Relaxed surfaces of LaCu (Cmcm)

Miller indices refer to the conventional cell with roughly a = 3.9 Å, b = 11.6 Å, c = 4.4 Å. A slab's termination, or an adsorbate's site, needn't be the most stable one. Unless it was free, the lattice is the bulk crystal's, which may come from another functional.

A (010) slab (6 Cu and 6 La atoms), relaxed in r2SCAN:
12
Lattice="4.0497 0 0 0 4.59 0 0 0 29.4205" pbc="T T F"
La 0 1.148 7.85
Cu 2.025 3.443 8.669
Cu 2.025 1.148 9.939
La 0 3.443 10.849
La 2.025 1.148 13.201
Cu 0 3.443 14.059
Cu 0 1.148 15.362
La 2.025 3.443 16.219
La 0 1.148 18.572
Cu 2.025 3.443 19.481
Cu 2.025 1.148 20.751
La 0 3.443 21.57

A (170) slab (16 Cu and 16 La atoms), relaxed in r2SCAN:
32
Lattice="4.59 0 0 0 15.1582 0 0 0 27.0904" pbc="T T F"
La 3.443 14.521 8.066
Cu 1.148 1.332 8.411
La 3.443 10.793 9.089
La 1.148 4.04 9.248
Cu 3.443 2.03 9.283
Cu 1.148 12.951 9.334
La 3.443 7.046 10.533
Cu 1.148 9.247 10.559
Cu 3.443 13.32 10.663
La 1.148 0.398 11.009
Cu 3.443 9.707 11.772
La 1.148 11.819 12.016
La 3.443 3.258 12.146
Cu 1.148 5.445 12.072
Cu 3.443 5.99 13.246
La 1.148 8.199 13.32
Cu 1.148 1.605 13.845
La 3.443 14.555 13.771
La 1.148 4.338 14.945
Cu 3.443 2.15 15.018
La 3.443 10.935 15.074
Cu 1.148 13.047 15.318
La 3.443 7.197 16.081
Cu 1.148 9.433 16.427
Cu 3.443 13.507 16.531
La 1.148 0.549 16.558
La 3.443 3.556 17.842
Cu 1.148 5.565 17.808
Cu 3.443 9.803 17.757
La 1.148 11.96 18.001
Cu 3.443 6.264 18.679
La 1.148 8.233 19.025

A (061) slab (14 Cu and 14 La atoms, net moment 2.3 μB), relaxed in r2SCAN:
28
Lattice="4.0497 0 0 -2.0249 14.7811 0 0 0 27.7146" pbc="T T F"
Cu 2.025 14.378 7.909
La 2.025 1.895 8.011
La 2.025 5.784 9.531
Cu 0 3.457 9.551
La 0 13.298 9.87
Cu 0 0.875 9.992
La 2.025 9.97 11.005
Cu 0 7.538 11.108
Cu 0 4.991 11.548
La 2.025 2.515 11.64
Cu 0 11.814 12.652
Cu 0 9.249 13.037
La 2.025 14.251 12.989
La 2.025 6.78 13.138
La 0 3.725 14.577
Cu 2.025 1.256 14.678
La 2.025 11.036 14.725
Cu 0 13.472 15.062
La 0 7.99 16.075
Cu 2.025 5.514 16.167
Cu 2.025 2.967 16.606
La 0 0.535 16.709
Cu 2.025 9.63 17.722
La 0 11.989 17.844
La 0 4.721 18.184
Cu 2.025 7.048 18.164
La 0 8.61 19.704
Cu 2.025 10.908 19.806

A (150) slab (12 Cu and 12 La atoms, net moment 1.7 μB), relaxed in r2SCAN:
24
Lattice="4.59 0 0 0 11.4616 0 0 0 26.2979" pbc="T T F"
La 3.443 6.171 8.102
Cu 1.148 8.134 8.207
La 1.148 10.926 8.714
Cu 3.443 8.972 9.04
Cu 1.148 4.913 9.629
La 3.443 2.637 9.801
Cu 3.443 5.444 10.895
La 1.148 7.662 10.913
Cu 1.148 1.291 11.429
La 3.443 10.695 11.789
La 1.148 4.146 12.421
Cu 3.443 2.06 12.65
Cu 1.148 9.401 13.648
La 3.443 7.316 13.877
La 1.148 0.767 14.508
Cu 3.443 10.171 14.868
La 3.443 3.8 15.385
Cu 1.148 6.018 15.403
La 1.148 8.825 16.497
Cu 3.443 6.548 16.669
Cu 1.148 2.49 17.258
La 3.443 0.536 17.584
Cu 3.443 3.327 18.091
La 1.148 5.291 18.196

A (041) slab (10 Cu and 10 La atoms, net moment 2.1 μB), relaxed in r2SCAN:
20
Lattice="4.0497 0 0 -2.0249 10.6367 0 0 0 27.2125" pbc="T T F"
Cu 0 0.542 7.993
La 2.025 2.787 8.369
La 0 9.868 9.796
Cu 0 4.162 10.097
Cu 0 1.549 10.232
La 2.025 6.492 10.336
La 2.025 3.046 12.055
Cu 0 5.464 12.28
Cu 0 8.047 12.327
La 2.025 10.416 13.001
La 2.025 6.896 14.211
Cu 2.025 1.211 14.933
Cu 0 9.265 14.886
La 0 3.63 15.157
La 0 0.184 16.876
Cu 2.025 5.126 16.98
Cu 2.025 2.513 17.115
La 0 7.444 17.417
La 0 3.889 18.844
Cu 2.025 6.133 19.219
